Relaxed structures from a DFT study of ZnO (P63mc)

They can include metastable forms and reference structures, such as a clean host or a free molecule. Learned potentials proposed many of the starting structures, and made any amorphous part.

A crystal (ZnO), relaxed in rev-vdW-DF2:
{"group": "P6_3mc", "cell": {"a": 3.258, "c": 5.267}, "sites": [["O", "2b", "1/3", "2/3", 0.3794], ["Zn", "2b", "1/3", "2/3", 0.0009]]}

A crystal (1 O and 1 Zn atoms), relaxed in rev-vdW-DF2:
2
Lattice="0 2.2952 2.2952 2.2952 0 2.2952 2.2952 2.2952 0" pbc="T T T"
Zn 0 0 0
O 1.148 1.148 1.148
